Relaxed structures from a DFT study of the aqueous half-reaction [VOF2(OH)(H2O)2] + e⁻ ⇌ [VOF2(OH)(H2O)]⁻ + H2O

They can include metastable forms and fragments. Learned potentials proposed many of the starting structures.

A dissolved species (2 F, 3 H, 3 O and 1 V atoms, charge -1, doublet), relaxed in B3LYP-D4 in a continuum of water:
9
pbc="F F F"
V -0.183 0.379 -0.477
F 1.468 1.211 -0.803
F -0.512 0.386 -2.34
O 0.772 -0.117 1.372
O -0.611 -1.458 -0.441
O -1.346 1.339 0.102
H -0.973 -1.762 -1.287
H 1.161 0.625 1.864
H 0.224 -0.603 2.01

A dissolved species (2 F, 1 H, 2 O and 1 V atoms, charge -1, doublet), relaxed in B3LYP-D4 in a continuum of water:
6
pbc="F F F"
V -0.022 0.415 0.127
F 0.716 -0.134 1.732
F 1.569 0.69 -0.777
O -0.942 -0.964 -0.634
O -0.794 1.825 0.325
H -0.527 -1.832 -0.773

A dissolved species (2 F, 3 H, 3 O and 1 V atoms, charge -1, doublet), relaxed in B3LYP-D4 in a continuum of water:
9
pbc="F F F"
V 0.398 -0.453 0.32
F 1.272 -0.876 -1.289
F 0.128 -2.299 0.62
O 0.257 1.458 -0.629
O -1.44 -0.159 0.637
O 1.354 -0.013 1.546
H 0.547 1.45 -1.556
H -0.634 1.845 -0.627
H -1.882 -0.952 0.978

A dissolved species (2 F, 3 H, 3 O and 1 V atoms, charge -1, doublet), relaxed in B3LYP-D4 in a continuum of water:
9
pbc="F F F"
V -0.266 0.706 -0.214
F -1.185 0.99 1.398
F -0.069 2.58 -0.382
O 1.596 0.56 -0.507
O -1.172 0.332 -1.498
O -0.11 -1.264 0.619
H 0.191 -1.97 0.024
H -0.93 -1.589 1.026
H 1.945 -0.343 -0.466

A dissolved species (2 F, 1 H, 2 O and 1 V atoms, charge -1, doublet), relaxed in B3LYP-D4 in a continuum of water:
6
pbc="F F F"
V -0.212 0.082 -0.278
F 0.502 1.558 -1.138
F 0.115 -1.154 -1.616
O 0.888 -0.33 1.125
O -1.808 0.284 -0.109
H 0.515 -0.44 2.015

A dissolved species with 12 outer waters (2 F, 27 H, 15 O and 1 V atoms, charge -1, doublet), relaxed in B3LYP-D4 in a continuum of water:
45
pbc="F F F"
V -0.399 1.086 1.307
F 0.998 2.408 1.449
F 0.563 0.142 2.65
O -1.098 -0.818 0.874
O -0.337 1.339 -0.585
O -1.715 1.77 1.909
H -1.814 -0.885 0.183
H -0.373 -1.458 0.607
H 0.191 2.098 -0.916
O 0.712 -0.642 -2.085
H 0.253 0.062 -1.553
H 0.853 -1.358 -1.428
O 2.758 -1.102 1.712
H 1.997 -0.713 2.198
H 3.1 -0.323 1.211
O 1.241 3.283 -1.969
H 1.589 3.827 -1.229
H 1.912 2.586 -2.126
O 0.855 -5.094 0.414
H 1.012 -5.574 -0.414
H -0.018 -5.398 0.709
O 0.934 -2.348 0.103
H 0.914 -3.327 0.214
H 1.682 -2.003 0.654
O 2.855 0.997 -2.238
H 2.143 0.302 -2.265
H 3.516 0.744 -2.899
O -4.966 -1.179 1.253
H -5.562 -1.923 1.08
H -4.4 -1.112 0.448
O 3.38 1.301 0.47
H 3.244 1.202 -0.499
H 2.565 1.734 0.796
O -3.164 -0.95 -0.83
H -3.077 -0.08 -1.311
H -3.122 -1.64 -1.509
O -2.803 -1.723 2.987
H -3.623 -1.577 2.467
H -2.1 -1.449 2.365
O 1.878 4.687 0.364
H 2.818 4.752 0.593
H 1.553 3.895 0.85
O -2.676 1.477 -1.834
H -1.775 1.47 -1.392
H -2.493 1.516 -2.784

A dissolved species with 12 outer waters (2 F, 27 H, 15 O and 1 V atoms, charge -1, doublet), relaxed in B3LYP-D4 in a continuum of water:
45
pbc="F F F"
V 1.499 0.199 0.021
F 1.912 2.019 0.378
F 3.332 -0.155 0.253
O 1.522 -1.621 -0.956
O 0.501 0.75 -1.476
O 0.571 -0.2 1.301
H 0.623 -1.944 -1.226
H 1.899 -2.361 -0.399
H 0.384 1.717 -1.623
O -2.84 2.555 -1.827
H -3.636 2.68 -2.365
H -2.712 1.579 -1.742
O -2.081 -0.036 -1.269
H -1.133 0.257 -1.35
H -2.254 0.023 -0.303
O -0.18 3.424 -2.098
H -1.136 3.205 -2.118
H -0.043 3.806 -1.202
O 0.172 4.065 0.612
H 0.787 3.298 0.625
H -0.72 3.691 0.807
O 3.806 -1.931 2.279
H 3.116 -1.627 2.913
H 3.763 -1.262 1.562
O -0.422 -2.918 1.391
H -0.736 -2.952 0.464
H -0.124 -1.992 1.483
O 2.24 -3.599 0.709
H 2.82 -3.106 1.339
H 1.335 -3.523 1.088
O -2.406 3.069 0.923
H -2.656 2.993 -0.023
H -2.334 2.135 1.221
O -1.002 -2.544 -1.364
H -1.279 -3.107 -2.102
H -1.545 -1.718 -1.419
O -2.107 0.363 1.5
H -2.536 -0.16 2.193
H -1.148 0.142 1.545
O 1.649 -0.942 3.774
H 1.095 -1.659 4.118
H 1.205 -0.66 2.943
O 0.339 -0.501 -3.893
H 0.427 -0.057 -3.011
H 0.032 -1.393 -3.676

A dissolved species with 12 outer waters (2 F, 29 H, 16 O and 1 V atoms, charge -1, doublet), relaxed in B3LYP-D4 in a continuum of water:
48
pbc="F F F"
V 1.173 -0.129 0.748
F 1.725 -0.199 -1.103
F 0.038 0.211 2.247
O 1.416 1.922 0.634
O 0.214 -1.804 0.535
O 2.548 -0.546 1.468
O -1.021 0.611 -0.482
H 1.248 2.424 -0.218
H 0.933 2.413 1.35
H 0.178 -2.082 -0.393
H -1.03 0.168 -1.366
H -1.665 0.098 0.046
O -2.345 -1.358 1.116
H -2.881 -1.95 0.569
H -1.391 -1.619 0.957
O -1.81 3.161 -0.825
H -2.501 3.217 -1.503
H -1.596 2.193 -0.737
O -3.454 0.797 2.467
H -3.064 0.037 1.976
H -4.412 0.681 2.388
O 1.114 -2.275 -2.754
H 1.173 -3.137 -2.277
H 1.493 -1.609 -2.143
O 1.524 -4.019 1.236
H 1.025 -3.166 1.091
H 0.961 -4.548 1.82
O 1.342 -4.712 -1.428
H 1.399 -4.539 -0.455
H 0.539 -5.244 -1.539
O -0.005 2.825 2.758
H -0.905 3.108 2.458
H -0.083 1.847 2.817
O -1.039 -0.61 -2.957
H -1.867 -0.986 -3.289
H -0.386 -1.354 -2.93
O 0.876 3.36 -1.552
H -0.089 3.458 -1.387
H 0.931 2.687 -2.273
O -2.556 3.356 1.851
H -2.911 2.453 2.029
H -2.377 3.365 0.884
O 5.086 -0.764 2.583
H 5.411 0.145 2.662
H 4.191 -0.67 2.188
O 1.13 1.239 -3.291
H 0.265 0.822 -3.463
H 1.455 0.725 -2.517

A dissolved species with 12 outer waters (2 F, 29 H, 16 O and 1 V atoms, charge -1, doublet), relaxed in B3LYP-D4 in a continuum of water:
48
pbc="F F F"
V 0.025 -0.099 0.622
F 0.033 0.671 -1.139
F -0.655 -0.481 2.333
O 0.294 1.888 1.275
O -0.779 -1.674 -0.049
O 1.606 -0.527 0.779
O -2.24 0.822 0.484
H 0.938 2.382 0.702
H 0.643 1.957 2.204
H -0.63 -1.839 -1.007
H -2.501 0.917 -0.454
H -2.907 0.209 0.89
O -2.625 -3.105 1.13
H -1.899 -2.603 0.642
H -3.027 -3.687 0.468
O 2.919 -0.204 3.159
H 3.845 0.006 2.965
H 2.501 -0.358 2.277
O 2.517 -1.671 -2.625
H 2.754 -0.785 -2.281
H 2.562 -2.236 -1.82
O -2.695 3.273 1.707
H -2.528 2.405 1.27
H -3.659 3.369 1.697
O -2.217 1.114 -2.358
H -1.299 1.021 -1.994
H -2.296 2.039 -2.636
O -0.227 -2.301 -2.752
H 0.698 -1.976 -2.817
H -0.76 -1.747 -3.365
O 1.323 1.936 3.772
H 1.984 1.21 3.64
H 1.848 2.729 3.958
O -4.074 -0.862 1.609
H -4.104 -0.728 2.569
H -3.615 -1.734 1.485
O -1.948 -0.773 -4.338
H -2.098 -0.033 -3.701
H -1.525 -0.361 -5.107
O 2.462 -2.982 -0.143
H 2.124 -2.146 0.258
H 1.704 -3.585 -0.121
O 3.227 0.68 -1.077
H 2.722 0.22 -0.363
H 4.16 0.573 -0.838
O 2.089 3.106 -0.361
H 2.597 2.313 -0.659
H 2.731 3.655 0.113
